Relaxed structures from a DFT study of an O vacancy holding one H in amorphous In-Ga-Zn oxide (In:Ga:Zn = 1:3:6)

They can include metastable forms and reference structures, such as a clean host or a free molecule. Learned potentials proposed many of the starting structures, and made any amorphous part.

A periodic cell (Ga21HIn7O83Zn42, charge +1), relaxed in r2SCAN:
154
Lattice="12.3828 0 0 0 12.3828 0 0 0 12.3828" pbc="T T T"
Zn 0.407 3.949 0.194
O 0.335 2.015 0.381
O 10.802 3.831 0.441
O 3.805 2.925 0.544
O 9.164 6.828 0.529
O 3.32 5.462 0.626
Ga 7.778 10.451 0.566
O 0.812 7.611 0.692
O 11.627 9.879 0.779
Ga 5.023 1.629 0.901
Ga 1.06 9.448 0.914
Zn 5.068 6.378 1.04
O 3.751 8.072 1.017
Zn 10.306 8.403 0.959
Zn 11.29 11.776 1.009
Ga 5.263 9.089 1.128
O 2.459 0.068 1.211
O 6.805 2.068 1.317
O 10.025 0.793 1.378
Zn 7.478 3.859 1.393
Zn 8.143 0.636 1.557
Ga 1.218 1.296 1.757
O 6.503 7.907 1.883
Zn 2.592 4.218 1.988
O 0.461 4.96 2.029
O 6.215 5.225 2.181
Zn 8.064 6.386 2.158
O 7.856 11.131 2.238
Zn 10.96 4.243 2.301
Ga 0.354 6.788 2.291
O 1.99 9.84 2.39
O 4.845 10.269 2.495
O 12.37 0.136 2.558
O 4.679 1.082 2.643
O 8.955 4.453 2.621
Zn 3.626 11.738 2.626
O 11.026 7.465 2.651
Zn 3.216 8.436 2.917
O 1.877 2.572 2.979
Zn 10.696 0.929 3.318
Zn 6.472 1.583 3.486
Zn 6.43 10.762 3.496
Zn 1.021 11.176 3.454
O 1.58 7.229 3.603
O 8.468 1.572 3.674
O 3.552 4.67 3.654
Zn 3.692 2.333 3.795
O 11.041 2.912 3.766
Ga 5.389 4.842 3.777
H 4.379 7.715 3.807
Zn 6.236 7.765 3.849
Ga 9.17 3.236 4.029
O 8.269 7.107 3.959
Ga 10.092 7.453 4.24
O 2.625 11.8 4.334
Zn 0.547 3.044 4.437
O 5.653 3.129 4.372
O 12.339 9.969 4.418
O 6.481 12.344 4.631
Zn 2.356 5.826 4.659
O 10.215 12.125 4.787
Zn 1.192 8.659 4.944
O 6.334 9.373 4.954
Zn 8.352 0.014 5.122
O 5.98 6.036 5.094
O 10.332 5.986 5.325
Ga 10.916 10.559 5.315
O 9.895 8.954 5.354
O 0.632 1.483 5.596
O 8.462 3.821 5.559
Ga 2.196 0.54 5.669
O 3.763 1.56 5.66
O 1.143 4.528 5.661
Zn 4.579 9.619 5.727
In 8.08 5.848 5.78
O 2.843 9.032 5.944
Zn 8.026 9.341 5.979
Zn 5.249 0.245 6.053
Zn 5.093 2.951 6.218
O 3.054 6.307 6.46
O 0.257 7.679 6.453
In 11.868 5.6 6.711
Zn 4.956 6.125 6.744
O 8.371 11.181 6.742
O 7.809 7.628 6.949
O 6.358 1.716 7.107
O 5.088 10.985 7.101
Zn 12.272 2.064 7.24
Zn 8.003 2.887 7.162
Ga 2.409 4.592 7.218
Zn 10.961 8.478 7.172
O 11.272 10.441 7.168
O 4.318 4.247 7.356
O 2.133 12.271 7.432
In 2.055 7.845 7.561
O 7.399 4.846 7.763
Zn 9.979 12.034 7.849
O 11.42 3.726 7.854
Zn 0.582 11.076 7.896
O 9.279 1.664 7.993
Zn 6.892 11.008 7.971
O 1.762 2.98 8.133
O 10.585 6.763 8.079
O 1.217 5.716 8.238
O 11.911 0.427 8.399
Zn 3.624 11.157 8.361
O 5.344 6.987 8.536
Ga 2.502 1.386 8.602
Zn 8.972 5.761 8.622
Ga 7.009 7.779 8.59
O 1.914 9.711 8.592
O 4.183 0.846 8.806
Zn 5.733 4.405 8.828
Ga 5.877 1.402 8.88
Ga 10.167 2.769 9.158
O 7.144 9.505 9.156
In 0.457 4.255 9.571
O 9.417 11.34 9.595
O 6.718 12.271 9.588
O 6.291 2.851 9.831
O 9.328 4.289 9.816
Zn 11.479 7.177 9.79
O 8.288 7.198 9.901
O 11.12 8.988 9.927
In 9.038 9.343 10.112
O 1.757 0.764 10.183
Ga 12.298 0.821 10.198
O 4.395 4.867 10.216
Ga 4.582 6.699 10.239
O 11.674 2.555 10.256
O 4.065 10.813 10.31
O 2.92 7.458 10.387
Zn 2.73 9.34 10.359
Ga 8.479 0.197 10.493
Zn 7.817 3.271 10.81
O 11.734 5.67 10.793
O 9.182 1.831 10.852
Zn 11.915 10.247 11.084
Ga 5.748 11.458 11.086
O 1.711 4.156 11.194
O 11.588 12.095 11.425
Ga 3.479 4.158 11.629
O 5.686 7.039 11.641
In 2.795 12.082 11.621
In 9.888 5.225 11.691
Zn 7.532 6.765 11.723
O 1.552 10.219 11.655
O 4.79 0.382 11.962
O 7.601 12.073 12.019
O 7.799 4.709 12.061
O 9.068 9.459 12.192
O 6.133 9.964 12.159
Zn 10.707 1.938 12.322
Zn 2.446 7.02 12.256

A periodic cell (Ga21HIn7O83Zn42, charge +1), relaxed in HSE06:
154
Lattice="12.3828 0 0 0 12.3828 0 0 0 12.3828" pbc="T T T"
Zn 0.399 3.939 0.181
O 0.332 2.009 0.385
O 10.798 3.825 0.436
O 3.817 2.938 0.54
O 9.175 6.815 0.524
O 3.318 5.46 0.615
Ga 7.763 10.448 0.56
O 0.821 7.617 0.701
O 11.625 9.881 0.785
Ga 5.016 1.633 0.902
Ga 1.056 9.449 0.917
Zn 5.071 6.375 1.036
O 3.769 8.063 1.032
Zn 10.301 8.402 0.96
Zn 11.303 11.789 1.006
Ga 5.269 9.087 1.142
O 2.452 0.069 1.203
O 6.798 2.062 1.327
O 10.021 0.791 1.378
Zn 7.47 3.857 1.392
Zn 8.141 0.629 1.557
Ga 1.221 1.301 1.758
O 6.518 7.919 1.886
Zn 2.601 4.229 1.992
O 0.458 4.962 2.015
O 6.215 5.229 2.188
Zn 8.07 6.379 2.16
O 7.845 11.127 2.225
Zn 10.961 4.23 2.294
Ga 0.353 6.783 2.286
O 1.979 9.839 2.392
O 4.839 10.267 2.499
O 12.371 0.146 2.554
O 4.674 1.081 2.635
O 8.956 4.444 2.616
Zn 3.619 11.739 2.626
O 11.03 7.458 2.658
Zn 3.213 8.432 2.914
O 1.88 2.575 2.976
Zn 10.69 0.93 3.316
Zn 6.467 1.591 3.488
Zn 6.427 10.76 3.492
Zn 1.016 11.183 3.453
O 1.576 7.22 3.596
O 8.467 1.58 3.679
O 3.555 4.689 3.651
Zn 3.693 2.323 3.794
O 11.038 2.916 3.769
Ga 5.388 4.846 3.78
H 4.375 7.703 3.83
Zn 6.241 7.765 3.847
Ga 9.171 3.24 4.028
O 8.276 7.089 3.964
Ga 10.094 7.437 4.242
O 2.611 11.823 4.331
Zn 0.551 3.043 4.441
O 5.636 3.134 4.37
O 12.34 9.986 4.432
O 6.481 12.346 4.622
Zn 2.36 5.832 4.671
O 10.209 12.115 4.777
Zn 1.18 8.656 4.921
O 6.336 9.371 4.95
Zn 8.351 0.017 5.122
O 5.982 6.028 5.099
O 10.335 5.989 5.343
O 9.899 8.948 5.34
Ga 10.907 10.558 5.312
O 8.458 3.83 5.549
O 0.643 1.495 5.611
Ga 2.198 0.548 5.678
O 3.766 1.555 5.66
O 1.145 4.534 5.671
Zn 4.582 9.628 5.731
In 8.077 5.845 5.78
O 2.845 9.024 5.916
Zn 8.027 9.331 5.972
Zn 5.264 0.251 6.053
Zn 5.08 2.95 6.22
O 0.26 7.665 6.436
O 3.05 6.315 6.479
In 11.87 5.595 6.716
Zn 4.952 6.126 6.747
O 8.368 11.175 6.736
O 7.817 7.618 6.946
O 6.356 1.725 7.111
Zn 10.958 8.463 7.133
O 5.095 10.991 7.102
Zn 8.008 2.898 7.16
Ga 2.399 4.6 7.23
O 11.27 10.436 7.16
Zn 12.275 2.065 7.255
O 4.308 4.253 7.353
O 2.138 12.277 7.439
In 2.047 7.862 7.521
O 7.41 4.851 7.76
O 11.427 3.734 7.86
Zn 0.584 11.074 7.884
Zn 9.98 12.024 7.857
O 9.294 1.677 7.984
Zn 6.903 11.004 7.984
O 1.764 2.982 8.143
O 10.596 6.761 8.072
O 1.206 5.715 8.242
O 11.918 0.421 8.406
Zn 3.645 11.194 8.37
O 5.363 6.977 8.547
Ga 2.495 1.391 8.614
Zn 8.984 5.756 8.628
Ga 7.024 7.767 8.587
O 1.903 9.687 8.576
O 4.18 0.868 8.804
Zn 5.725 4.409 8.825
Ga 5.877 1.407 8.88
O 7.166 9.49 9.147
Ga 10.174 2.77 9.159
In 0.45 4.262 9.572
O 9.393 11.335 9.594
O 6.706 12.276 9.593
O 6.301 2.856 9.815
O 9.34 4.285 9.821
Zn 11.478 7.175 9.776
O 8.297 7.195 9.897
O 11.102 8.98 9.964
In 9.037 9.341 10.122
O 1.759 0.754 10.189
Ga 12.302 0.821 10.201
O 11.68 2.551 10.245
O 4.399 4.872 10.226
Ga 4.591 6.7 10.247
Zn 2.719 9.348 10.342
O 4.055 10.828 10.313
O 2.947 7.473 10.411
Ga 8.47 0.195 10.494
O 9.18 1.822 10.843
Zn 7.825 3.273 10.798
O 11.723 5.667 10.789
Zn 11.91 10.244 11.104
Ga 5.739 11.47 11.097
O 1.707 4.138 11.181
O 11.582 12.098 11.419
Ga 3.469 4.161 11.624
O 5.699 7.031 11.644
In 2.791 12.08 11.625
In 9.894 5.216 11.695
Zn 7.543 6.752 11.712
O 1.554 10.219 11.661
O 4.777 0.388 11.964
O 7.59 12.066 12.011
O 7.814 4.7 12.061
O 9.045 9.449 12.194
O 6.113 9.977 12.168
Zn 10.703 1.933 12.323
Zn 2.458 7.032 12.265

A periodic cell (Ga21HIn7O83Zn42, charge +1), relaxed in r2SCAN:
154
Lattice="12.3828 0 0 0 12.3828 0 0 0 12.3828" pbc="T T T"
Zn 0.302 3.868 0.201
O 10.716 3.897 0.282
O 0.299 1.979 0.398
O 3.784 2.952 0.602
O 3.01 5.517 0.619
O 0.828 7.567 0.601
O 11.676 9.902 0.736
Zn 10.422 8.455 0.845
Ga 1.088 9.398 0.798
Ga 7.746 10.142 0.758
Ga 5.076 1.688 0.856
O 9.882 6.679 1.003
Zn 11.267 11.796 0.955
O 6.865 2.129 1.108
O 2.472 0.061 1.192
Ga 5.468 8.757 1.19
O 9.979 0.797 1.314
Zn 4.702 6.064 1.313
Zn 8.072 0.572 1.441
Zn 7.474 3.924 1.354
O 7.241 8.375 1.722
Ga 1.205 1.251 1.773
Zn 2.456 4.204 2.03
O 0.396 4.943 2
Zn 8.219 6.51 2.019
Zn 10.847 4.329 2.179
O 6.251 5.258 2.182
Ga 0.485 6.769 2.237
O 1.935 9.764 2.321
O 7.813 11.187 2.26
O 4.822 10.197 2.402
O 12.345 0.075 2.53
O 4.727 7.601 2.523
Zn 3.757 11.799 2.548
O 4.774 1.148 2.608
O 8.925 4.417 2.592
O 1.865 2.539 2.988
O 11.516 7.734 3.122
Zn 10.64 0.913 3.241
Zn 3.36 8.822 3.224
Zn 1.078 11.149 3.412
Zn 6.513 1.578 3.532
O 1.756 7.192 3.538
Zn 6.393 10.73 3.494
O 8.473 1.543 3.649
O 3.594 4.627 3.608
O 11.038 2.91 3.672
Zn 6.454 7.769 3.696
Zn 3.72 2.328 3.807
Ga 5.448 4.831 3.787
O 8.351 7.021 3.932
Ga 9.176 3.215 3.996
O 2.651 11.988 4.171
Ga 10.137 7.385 4.269
Zn 0.495 2.99 4.414
O 5.676 3.131 4.419
Zn 2.353 5.743 4.608
Zn 0.603 8.365 4.588
O 6.465 12.321 4.643
O 10.222 12.057 4.693
O 6.582 9.309 4.879
O 0.311 10.203 4.867
O 5.98 6.11 5.015
Zn 8.36 12.306 5.058
O 3.464 8.958 5.196
O 10.31 5.878 5.305
O 10.02 8.936 5.342
Ga 10.996 10.585 5.349
O 8.426 3.78 5.51
H 3.244 8.052 5.476
Ga 2.233 0.547 5.643
O 0.646 1.471 5.62
O 3.78 1.613 5.713
O 1.183 4.497 5.654
In 8.064 5.808 5.787
Zn 8.179 9.291 6.021
Zn 5.305 0.294 6.101
Zn 5.105 9.33 6.173
Zn 5.095 3.048 6.288
O 2.975 6.542 6.361
O 0.197 7.608 6.379
Zn 4.895 6.478 6.605
In 11.807 5.529 6.682
O 8.415 11.167 6.734
O 7.981 7.555 7.081
O 6.329 1.782 7.171
Zn 12.16 1.996 7.21
Zn 8.008 2.905 7.159
Ga 2.428 4.573 7.184
Zn 10.928 8.477 7.211
O 11.231 10.437 7.219
O 5.224 11.024 7.155
O 4.327 4.501 7.292
O 2.203 12.239 7.418
O 7.436 4.839 7.726
In 1.822 7.675 7.71
O 11.431 3.704 7.831
Zn 0.62 11.037 7.758
O 9.334 1.683 7.944
Zn 9.977 12.005 7.887
O 10.594 6.731 8.053
Ga 6.404 7.942 8.092
Zn 7.049 11.054 8.099
O 1.808 3.015 8.166
O 1.238 5.67 8.211
O 11.935 0.39 8.375
O 1.912 9.599 8.417
Zn 3.816 11.308 8.418
Ga 2.481 1.382 8.582
Zn 8.817 5.953 8.654
O 4.184 0.931 8.86
Zn 5.75 4.667 8.88
Ga 5.883 1.512 8.968
O 7.108 9.356 9.075
Ga 10.086 2.784 9.195
In 0.393 4.202 9.508
O 5.975 6.711 9.499
O 9.254 11.294 9.56
O 6.676 12.332 9.645
O 6.284 3.026 9.835
O 9.369 4.37 9.816
Zn 11.323 7.228 9.77
O 11.079 9.056 9.821
In 8.944 9.251 10.117
O 1.745 0.793 10.185
Ga 12.285 0.807 10.169
O 11.64 2.537 10.239
Zn 2.681 9.355 10.24
O 2.748 7.426 10.3
O 4.055 10.797 10.313
O 4.31 4.915 10.372
O 8.813 7.074 10.382
Ga 8.438 0.16 10.57
Ga 4.429 6.739 10.584
O 9.095 1.848 10.825
Zn 7.831 3.409 10.838
O 11.957 5.828 10.79
Zn 11.834 10.27 11.027
O 1.614 4.295 11.203
Ga 5.8 11.434 11.218
Zn 7.095 6.662 11.287
O 11.505 12.107 11.369
In 9.877 5.496 11.639
Zn 1.504 6.372 11.603
O 1.537 10.224 11.563
In 2.806 12.079 11.599
Ga 3.393 4.146 11.709
O 4.785 0.407 11.957
O 7.765 4.945 12.057
O 5.352 7.206 12.149
O 7.575 11.912 12.05
O 9.143 9.503 12.174
O 6.065 9.88 12.203
Zn 10.614 1.983 12.295

A periodic cell (Ga21HIn7O83Zn42, charge +1), relaxed in HSE06:
154
Lattice="12.3828 0 0 0 12.3828 0 0 0 12.3828" pbc="T T T"
Zn 0.297 3.866 0.179
O 10.714 3.892 0.276
O 0.298 1.98 0.4
O 3.783 2.955 0.596
O 3.02 5.514 0.615
O 0.824 7.565 0.608
O 11.677 9.9 0.74
Zn 10.404 8.466 0.83
Ga 1.085 9.39 0.802
Ga 7.733 10.142 0.759
Ga 5.059 1.683 0.868
O 9.865 6.69 0.976
Zn 11.279 11.805 0.954
O 2.461 0.061 1.183
O 6.844 2.122 1.156
Ga 5.473 8.764 1.197
O 9.979 0.798 1.313
Zn 4.709 6.077 1.309
Zn 8.076 0.568 1.425
Zn 7.469 3.922 1.354
O 7.24 8.387 1.729
Ga 1.204 1.254 1.772
Zn 2.466 4.204 2.031
O 0.402 4.933 1.983
Zn 8.232 6.502 2.026
Zn 10.857 4.293 2.175
O 6.247 5.252 2.185
Ga 0.482 6.753 2.231
O 7.809 11.19 2.249
O 1.933 9.767 2.316
O 4.817 10.2 2.399
O 12.345 0.084 2.528
O 4.728 7.61 2.517
O 4.757 1.137 2.61
O 8.933 4.408 2.586
Zn 3.736 11.795 2.552
O 1.864 2.535 2.989
O 11.503 7.689 3.124
Zn 10.63 0.913 3.242
Zn 3.357 8.822 3.222
Zn 1.071 11.15 3.413
Zn 6.512 1.585 3.524
O 1.747 7.181 3.526
Zn 6.391 10.735 3.483
O 3.593 4.638 3.606
O 8.48 1.553 3.665
O 11.037 2.912 3.685
Zn 6.455 7.767 3.696
Zn 3.717 2.314 3.808
Ga 5.442 4.828 3.784
O 8.351 7.01 3.934
Ga 9.175 3.224 3.999
O 2.634 11.992 4.184
Ga 10.131 7.369 4.279
Zn 0.502 2.981 4.421
O 5.659 3.13 4.413
Zn 2.354 5.748 4.613
Zn 0.579 8.35 4.561
O 6.47 12.326 4.631
O 10.222 12.046 4.688
O 0.287 10.184 4.841
O 6.579 9.313 4.87
O 5.981 6.101 5.011
Zn 8.363 12.314 5.058
O 3.466 8.956 5.193
O 10.298 5.877 5.328
O 10.016 8.929 5.332
Ga 10.988 10.576 5.342
O 8.413 3.795 5.5
H 3.25 8.055 5.479
O 0.658 1.481 5.645
Ga 2.235 0.548 5.658
O 3.782 1.602 5.715
O 1.183 4.503 5.665
In 8.053 5.811 5.791
Zn 8.174 9.288 6.009
Zn 5.326 0.3 6.096
Zn 5.102 9.356 6.159
Zn 5.084 3.044 6.285
O 2.977 6.559 6.352
O 0.187 7.585 6.353
Zn 4.892 6.473 6.598
In 11.802 5.523 6.682
O 8.418 11.164 6.729
O 7.983 7.553 7.072
O 6.332 1.794 7.174
Zn 12.148 1.991 7.227
Zn 8.017 2.915 7.154
Ga 2.419 4.568 7.191
Zn 10.926 8.465 7.18
O 11.237 10.43 7.206
O 5.24 11.037 7.162
O 4.312 4.501 7.286
O 2.211 12.24 7.433
O 7.445 4.849 7.725
In 1.803 7.67 7.666
O 11.449 3.72 7.837
Zn 0.624 11.027 7.765
O 9.363 1.705 7.93
Zn 9.984 11.991 7.889
O 10.606 6.732 8.049
Ga 6.421 7.933 8.101
Zn 7.069 11.047 8.114
O 1.809 3.02 8.185
O 1.249 5.681 8.212
O 11.943 0.381 8.388
O 1.863 9.552 8.423
Zn 3.858 11.359 8.435
Ga 2.471 1.386 8.596
Zn 8.831 5.952 8.655
O 4.181 0.966 8.863
Zn 5.747 4.672 8.88
Ga 5.886 1.52 8.965
O 7.133 9.343 9.076
Ga 10.099 2.787 9.2
In 0.393 4.222 9.508
O 5.982 6.707 9.507
O 9.226 11.296 9.551
O 6.664 12.341 9.649
O 6.296 3.03 9.822
O 9.383 4.368 9.818
Zn 11.298 7.229 9.772
O 11.064 9.06 9.853
In 8.95 9.254 10.126
O 1.749 0.78 10.195
Ga 12.292 0.81 10.175
O 11.657 2.541 10.226
Zn 2.671 9.354 10.225
O 2.778 7.434 10.349
O 4.045 10.808 10.315
O 4.326 4.917 10.391
O 8.833 7.072 10.383
Ga 8.428 0.163 10.565
Ga 4.446 6.737 10.603
O 9.099 1.842 10.812
Zn 7.843 3.414 10.817
O 11.951 5.829 10.787
Zn 11.846 10.27 11.045
O 1.616 4.304 11.194
Ga 5.795 11.447 11.23
Zn 7.112 6.651 11.285
O 11.504 12.112 11.365
In 9.883 5.488 11.642
Zn 1.525 6.383 11.609
O 1.541 10.218 11.571
In 2.803 12.069 11.605
Ga 3.389 4.149 11.708
O 4.772 0.407 11.966
O 7.566 11.921 12.041
O 7.778 4.931 12.055
O 5.378 7.211 12.154
O 9.126 9.514 12.17
O 6.056 9.893 12.21
Zn 10.616 1.978 12.294

A periodic cell (Ga21HIn7O83Zn42, charge +1), relaxed in r2SCAN:
154
Lattice="12.3828 0 0 0 12.3828 0 0 0 12.3828" pbc="T T T"
Zn 0.238 3.858 0.183
O 10.665 3.91 0.249
O 0.293 1.968 0.348
O 0.77 7.577 0.571
O 3.678 2.85 0.661
O 11.689 9.934 0.739
Ga 7.75 10.144 0.729
O 2.935 5.506 0.785
Zn 10.45 8.463 0.847
Ga 1.099 9.398 0.794
Ga 5.049 1.671 0.872
Zn 11.251 11.825 0.937
O 9.868 6.687 0.972
O 6.829 2.13 1.141
Ga 5.449 8.772 1.207
O 2.438 12.381 1.208
O 9.963 0.832 1.294
Zn 7.443 3.936 1.312
Zn 4.671 6.08 1.33
Zn 8.06 0.583 1.404
Ga 1.201 1.26 1.731
O 7.229 8.397 1.739
O 0.327 4.922 1.989
Zn 8.207 6.531 1.976
Zn 10.784 4.349 2.144
Zn 2.335 4.229 2.153
O 6.229 5.262 2.169
Ga 0.48 6.737 2.18
O 7.841 11.197 2.227
O 1.897 9.676 2.375
O 4.803 10.189 2.442
O 12.337 0.094 2.509
O 4.713 7.612 2.546
O 4.75 1.154 2.635
O 8.877 4.429 2.581
Zn 3.757 11.8 2.575
O 1.813 2.518 2.998
O 11.492 7.754 3.021
Zn 10.635 0.928 3.216
Zn 3.334 8.756 3.352
Zn 6.42 10.749 3.435
Zn 1.096 11.185 3.361
Zn 6.498 1.591 3.523
O 1.741 7.126 3.498
O 11.009 2.914 3.627
O 8.45 1.54 3.656
O 3.606 4.558 3.661
Zn 6.485 7.803 3.658
Zn 3.702 2.382 3.776
Ga 5.46 4.851 3.797
O 8.39 7.054 3.889
Ga 9.157 3.208 3.958
Ga 10.169 7.426 4.245
O 2.678 11.901 4.218
Zn 0.536 8.428 4.344
Zn 0.435 2.989 4.42
O 5.758 3.173 4.457
Zn 2.365 5.731 4.626
O 6.457 12.311 4.622
O 10.208 12.07 4.658
O 6.632 9.343 4.848
O 0.327 10.233 4.827
O 6.005 6.167 4.989
Zn 8.349 12.276 5.037
O 10.353 5.939 5.304
O 3.52 8.771 5.346
O 10.05 8.972 5.317
Ga 11.018 10.63 5.322
O 8.491 3.807 5.501
Ga 2.221 0.57 5.607
O 0.61 1.44 5.585
O 3.773 1.621 5.639
O 1.145 4.481 5.622
In 8.127 5.851 5.693
Zn 8.208 9.279 6.042
Zn 5.091 9.651 5.976
Zn 5.285 0.343 6.056
O 0.267 7.677 6.201
Zn 5.046 3.062 6.259
Zn 4.839 7.054 6.305
O 3.048 6.314 6.401
In 11.886 5.584 6.673
O 8.426 11.156 6.724
In 2.154 8.183 6.884
Zn 8.047 2.728 6.979
O 6.328 1.782 7.125
O 7.986 7.537 7.076
Zn 11.059 8.539 7.148
Zn 12.254 2.054 7.222
Ga 2.364 4.628 7.219
O 11.28 10.49 7.189
O 5.238 11.122 7.176
O 2.211 12.31 7.394
O 4.159 4.163 7.503
O 7.658 4.877 7.65
O 11.349 3.703 7.793
Zn 0.631 11.152 7.769
Zn 9.998 12.017 7.886
O 9.293 1.635 7.957
H 6.857 5.259 8.031
O 10.705 6.839 8.015
Ga 6.37 7.914 8.083
Zn 7.08 11.032 8.113
O 1.664 2.961 8.153
O 1.127 5.659 8.19
O 2.058 9.717 8.287
O 11.933 0.428 8.391
Zn 3.765 11.3 8.406
Ga 2.48 1.41 8.6
Zn 8.998 6.074 8.627
O 4.178 0.957 8.883
Ga 5.895 1.484 8.917
Ga 10.09 2.823 9.11
Zn 5.126 4.399 9.106
O 7.095 9.316 9.07
O 5.904 6.594 9.449
In 0.342 4.232 9.491
O 9.218 11.277 9.526
O 6.671 12.329 9.631
Zn 11.57 7.307 9.682
O 6.279 3.028 9.762
O 9.379 4.41 9.764
O 11.118 9.091 9.816
In 8.97 9.233 10.102
O 1.743 0.773 10.194
Ga 12.284 0.848 10.189
O 11.604 2.566 10.233
Zn 2.638 9.331 10.154
O 4.053 10.789 10.304
O 8.775 7.088 10.354
Ga 8.437 0.167 10.543
O 2.771 7.465 10.506
Ga 4.437 6.793 10.65
Zn 7.835 3.46 10.742
O 4.293 4.953 10.698
O 9.054 1.868 10.787
O 11.924 5.867 10.776
Zn 11.841 10.302 11.042
O 1.561 4.34 11.222
Zn 7.072 6.615 11.229
Ga 5.785 11.428 11.2
O 11.451 12.136 11.348
O 1.534 10.211 11.542
In 9.879 5.541 11.589
Zn 1.468 6.397 11.576
In 2.808 12.051 11.601
Ga 3.259 4.136 11.898
O 4.778 0.387 11.978
O 7.764 4.936 12.021
O 7.578 11.909 12.024
Zn 10.553 2.003 12.242
O 5.397 7.221 12.189
O 9.152 9.49 12.163
O 6.05 9.896 12.221

A periodic cell (Ga21HIn7O83Zn42, charge +1), relaxed in HSE06:
154
Lattice="12.3828 0 0 0 12.3828 0 0 0 12.3828" pbc="T T T"
Zn 0.235 3.856 0.171
O 10.663 3.907 0.248
O 0.291 1.969 0.355
O 0.775 7.572 0.579
O 3.696 2.866 0.653
O 11.688 9.93 0.742
Ga 7.734 10.141 0.726
O 2.946 5.506 0.769
Zn 10.431 8.472 0.831
Ga 1.094 9.389 0.796
Ga 5.041 1.665 0.878
O 9.852 6.697 0.947
Zn 11.266 11.837 0.935
O 2.432 0.006 1.195
O 6.817 2.122 1.173
Ga 5.45 8.781 1.215
O 9.96 0.832 1.293
Zn 7.44 3.933 1.312
Zn 4.682 6.093 1.318
Zn 8.062 0.573 1.377
Ga 1.201 1.263 1.733
O 7.225 8.403 1.742
O 0.337 4.916 1.978
Zn 8.223 6.52 1.987
Zn 2.35 4.236 2.149
Zn 10.794 4.312 2.143
O 6.225 5.257 2.171
Ga 0.48 6.728 2.18
O 7.829 11.198 2.211
O 1.895 9.681 2.367
O 4.797 10.192 2.44
O 12.336 0.103 2.507
O 4.711 7.62 2.534
O 4.741 1.144 2.631
O 8.883 4.423 2.578
Zn 3.738 11.799 2.576
O 1.817 2.52 2.993
O 11.483 7.714 3.03
Zn 10.619 0.931 3.217
Zn 3.332 8.762 3.348
Zn 6.416 10.752 3.428
Zn 1.083 11.181 3.363
Zn 6.501 1.595 3.517
O 1.734 7.121 3.495
O 11.004 2.921 3.644
O 8.458 1.556 3.686
O 3.602 4.575 3.66
Zn 6.486 7.802 3.654
Zn 3.707 2.376 3.773
Ga 5.453 4.849 3.791
O 8.393 7.044 3.895
Ga 9.155 3.223 3.971
O 2.656 11.909 4.218
Ga 10.166 7.411 4.259
Zn 0.517 8.411 4.339
Zn 0.444 2.986 4.421
O 5.731 3.17 4.445
Zn 2.363 5.74 4.639
O 10.206 12.055 4.648
O 6.461 12.314 4.611
O 6.625 9.343 4.839
O 0.307 10.216 4.81
O 6.004 6.157 4.984
Zn 8.352 12.284 5.039
O 10.347 5.945 5.337
O 3.517 8.777 5.348
O 10.051 8.965 5.313
Ga 11.012 10.623 5.318
O 8.466 3.829 5.5
Ga 2.223 0.573 5.613
O 0.623 1.454 5.599
O 3.777 1.604 5.633
O 1.141 4.488 5.634
In 8.117 5.864 5.703
Zn 8.204 9.282 6.023
Zn 5.099 9.631 5.994
Zn 5.302 0.337 6.053
O 0.279 7.672 6.203
Zn 5.032 3.047 6.258
Zn 4.835 7.025 6.304
O 3.035 6.327 6.418
In 11.89 5.585 6.684
O 8.425 11.155 6.721
In 2.158 8.198 6.866
Zn 8.049 2.739 6.984
O 6.33 1.788 7.125
O 7.981 7.545 7.065
Zn 11.067 8.533 7.124
Zn 12.267 2.056 7.24
Ga 2.353 4.63 7.224
O 11.285 10.49 7.18
O 5.245 11.119 7.177
O 2.214 12.314 7.399
O 4.146 4.168 7.489
O 7.666 4.903 7.661
O 11.36 3.711 7.802
Zn 0.635 11.15 7.771
Zn 10.001 12.01 7.891
O 9.307 1.652 7.95
O 10.718 6.844 8.015
H 6.886 5.298 8.062
Ga 6.384 7.922 8.087
Zn 7.089 11.027 8.123
O 1.666 2.958 8.171
O 1.12 5.646 8.195
O 2.049 9.701 8.28
O 11.942 0.424 8.402
Zn 3.781 11.321 8.409
Ga 2.474 1.406 8.609
Zn 9.022 6.07 8.636
O 4.176 0.972 8.878
Ga 5.893 1.486 8.912
Ga 10.106 2.826 9.108
Zn 5.118 4.399 9.092
O 7.118 9.31 9.075
O 5.904 6.594 9.438
In 0.343 4.236 9.499
O 9.202 11.276 9.523
O 6.663 12.336 9.632
O 6.281 3.033 9.742
Zn 11.561 7.304 9.686
O 9.39 4.403 9.77
O 11.107 9.087 9.847
In 8.976 9.233 10.108
Zn 2.636 9.333 10.147
O 1.747 0.761 10.202
Ga 12.292 0.85 10.194
O 11.614 2.565 10.226
O 4.047 10.799 10.306
O 8.788 7.086 10.356
Ga 8.427 0.166 10.536
O 2.79 7.471 10.512
Ga 4.448 6.789 10.648
Zn 7.84 3.456 10.722
O 4.286 4.954 10.682
O 9.054 1.859 10.782
O 11.92 5.862 10.78
Zn 11.847 10.302 11.057
O 1.564 4.339 11.22
Zn 7.082 6.602 11.221
Ga 5.778 11.437 11.207
O 11.459 12.139 11.347
O 1.539 10.204 11.549
In 9.881 5.53 11.593
Zn 1.489 6.399 11.586
In 2.806 12.043 11.604
Ga 3.262 4.139 11.888
O 4.768 0.388 11.98
O 7.769 4.92 12.015
O 7.565 11.909 12.01
Zn 10.552 1.999 12.239
O 5.411 7.223 12.176
O 9.133 9.499 12.158
O 6.035 9.905 12.227
